Relaxed surfaces of Hf2Cr2VReO16 (P-1)

Miller indices refer to the conventional cell with roughly a = 8.8 Å, b = 8.9 Å, c = 9.2 Å, alpha = 86.1°, beta = 72.8°, gamma = 80.1°. A slab's termination, or an adsorbate's site, needn't be the most stable one. Unless it was free, the lattice is the bulk crystal's, which may come from another functional.

A (001) slab (8 Cr, 8 Hf, 64 O, 4 Re and 4 V atoms), relaxed in r2SCAN+rVV10 with the first 56 atoms held:
88
Lattice="8.871 0 0 1.485 8.8591 0 0 0 33.6967" pbc="T T F"
V 3.183 2.656 11.718
Cr 8.349 7.093 11.866
O 8.505 1.797 12.009
O 6.682 3.735 12.1
O 4.859 6.182 12.149
O 2.979 8.213 12.162
O 4.083 1.601 12.702
O 2.203 3.632 12.714
O 9.251 6.079 12.764
O 7.428 8.017 12.854
Cr 7.584 2.721 12.998
V 3.879 7.157 13.146
O 6.625 1.751 13.899
O 8.541 3.62 13.995
O 2.841 6.169 14.05
Hf 4.893 0.531 14.206
Hf 1.419 4.754 14.18
O 4.872 8.086 14.176
O 4.796 4.125 14.717
O 10.198 8.534 14.67
O 4.195 1.696 15.636
O 9.317 6.054 15.58
O 2.287 3.771 15.677
O 7.602 8.426 15.666
Cr 3.978 3.384 15.843
Re 9.245 7.799 15.857
O 8.806 2.091 16.333
O 5.347 6.47 16.442
O 4.503 3.82 17.254
O 9.915 8.199 17.364
Re 0.606 2.492 17.839
Cr 5.872 6.907 17.854
O 2.249 1.864 18.03
O 7.564 6.519 18.019
O 9.405 4.237 18.117
O 5.656 8.595 18.061
O 8.524 1.757 19.027
O 5.055 6.166 18.98
Hf 3.472 0.901 19.491
O 4.978 2.204 19.521
Hf 8.431 5.537 19.516
O 7.009 4.122 19.646
O 1.31 6.67 19.702
O 3.226 8.54 19.797
V 5.971 3.133 20.551
Cr 2.266 7.57 20.699
O 2.422 2.274 20.843
O 9.471 4.212 20.933
O 7.648 6.659 20.983
O 5.767 8.69 20.995
O 6.872 2.078 21.535
O 4.992 4.109 21.547
O 3.169 6.556 21.597
O 10.217 8.494 21.687
Cr 1.502 3.198 21.831
V 6.668 7.634 21.979
O 6.361 1.798 7.263
O 2.642 6.049 7.499
Re 6.733 2.038 8.893
Cr 3.052 6.421 8.961
O 8.363 1.444 9.222
O 4.711 6.014 9.237
O 2.832 8.108 9.229
O 6.618 3.759 9.281
O 5.627 1.168 9.84
O 2.149 5.625 9.986
Hf 0.692 0.424 10.658
O 2.18 1.756 10.665
Hf 5.644 5.063 10.676
O 4.228 3.635 10.822
O 7.388 6.221 10.845
O 9.304 8.076 10.975
O 0.546 2.215 22.722
O 2.463 4.069 22.851
O 5.622 6.655 22.875
Hf 7.674 1.008 23.039
Hf 4.206 5.228 23.021
O 7.67 8.534 23.031
O 7.701 4.665 23.711
O 2.739 0.263 23.857
O 3.232 6.532 24.416
O 7.018 2.183 24.467
O 5.14 4.277 24.46
O 1.487 8.847 24.475
Cr 6.798 3.87 24.736
Re 3.117 8.252 24.804
O 7.209 4.242 26.198
O 3.489 8.492 26.434

A (001) slab (12 Cr, 12 Hf, 96 O, 6 Re and 6 V atoms), relaxed in r2SCAN+rVV10 with the first 50 atoms held:
132
Lattice="8.871 0 0 1.485 8.8591 0 0 0 42.5298" pbc="T T F"
Re 9.245 7.799 15.857
O 8.806 2.091 16.333
O 5.347 6.47 16.442
O 4.503 3.82 17.254
O 9.915 8.199 17.364
Re 0.606 2.492 17.839
Cr 5.872 6.907 17.854
O 2.249 1.864 18.03
O 7.564 6.519 18.019
O 9.405 4.237 18.117
O 5.656 8.595 18.061
O 8.524 1.757 19.027
O 5.055 6.166 18.98
Hf 3.472 0.901 19.491
O 4.978 2.204 19.521
Hf 8.431 5.537 19.516
O 7.009 4.122 19.646
O 1.31 6.67 19.702
O 3.226 8.54 19.797
V 5.971 3.133 20.551
Cr 2.266 7.57 20.699
O 2.422 2.274 20.843
O 9.471 4.212 20.933
O 7.648 6.659 20.983
O 5.767 8.69 20.995
O 6.872 2.078 21.535
O 4.992 4.109 21.547
O 3.169 6.556 21.597
O 10.217 8.494 21.687
Cr 1.502 3.198 21.831
V 6.668 7.634 21.979
O 0.542 2.228 22.732
O 2.458 4.097 22.828
O 5.63 6.646 22.884
Hf 7.682 1.008 23.039
Hf 4.208 5.231 23.013
O 7.661 8.563 23.009
O 2.63 0.152 23.503
O 7.584 4.602 23.55
O 3.234 6.531 24.413
O 0.034 0.044 24.5
O 6.984 2.173 24.469
O 5.075 4.248 24.511
Cr 6.767 3.861 24.676
Re 3.162 8.276 24.691
O 2.724 2.569 25.166
O 8.136 6.947 25.275
O 7.292 4.298 26.088
O 3.833 8.676 26.197
Re 3.394 2.969 26.672
O 6.475 1.778 7.239
O 2.662 5.998 7.533
Re 6.75 2.058 8.881
Cr 3.036 6.419 8.992
O 6.579 3.784 9.224
O 2.785 8.11 9.205
O 8.369 1.505 9.315
O 4.694 6.047 9.313
O 5.611 1.183 9.783
O 2.126 5.636 10.02
O 2.179 1.771 10.647
Hf 0.715 0.409 10.678
Hf 5.666 5.049 10.691
O 4.24 3.632 10.843
O 7.382 6.251 10.821
O 9.314 8.095 10.993
V 3.185 2.642 11.717
Cr 8.347 7.1 11.859
O 6.768 3.668 12.023
O 8.584 1.726 12.129
O 3.077 8.17 12.118
O 4.928 6.106 12.238
O 4.076 1.546 12.669
O 2.214 3.608 12.736
O 9.235 6.054 12.734
O 7.431 8.005 12.868
Cr 7.617 2.695 13.016
V 3.924 7.122 13.161
O 6.606 1.765 13.906
O 8.527 3.636 14.019
O 2.828 6.174 14.043
Hf 4.891 0.529 14.211
Hf 1.417 4.752 14.178
O 4.883 8.069 14.205
O 4.788 4.13 14.717
O 10.196 8.533 14.668
O 4.179 1.702 15.626
O 9.312 6.055 15.574
O 2.281 3.783 15.686
O 7.603 8.431 15.672
Cr 3.972 3.39 15.844
Cr 8.668 7.378 26.686
O 1.487 6.984 26.844
O 6.975 0.207 26.904
O 5.036 2.336 26.858
O 3.328 4.713 26.956
O 7.851 6.638 27.813
O 2.443 2.235 27.862
Hf 6.263 1.38 28.318
O 7.756 2.699 28.325
Hf 2.351 6.015 28.352
O 0.94 4.594 28.487
O 4.112 7.131 28.511
O 4.548 0.143 28.624
V 8.715 3.646 29.368
Cr 5.022 8.073 29.514
O 5.208 2.763 29.662
O 3.404 4.714 29.796
O 1.555 7.16 29.794
O 7.079 0.362 29.861
O 7.711 4.661 30.292
O 2.571 0.183 30.401
O 0.691 2.598 30.412
O 5.871 7.099 30.507
Cr 4.292 3.668 30.671
V 9.454 8.125 30.812
O 3.325 2.673 31.536
O 5.257 4.516 31.708
O 8.399 7.136 31.687
Hf 6.973 5.719 31.839
O 0.104 0.138 31.882
Hf 1.568 1.5 31.852
O 1.642 5.132 32.51
O 5.543 0.726 32.747
O 2.785 0.403 33.215
O 7.945 4.72 33.217
O 0.983 2.658 33.325
O 6.06 6.983 33.306
Cr 0.732 4.349 33.538
Re 5.889 8.71 33.649
O 1.106 4.77 34.996
O 4.679 0.131 35.291
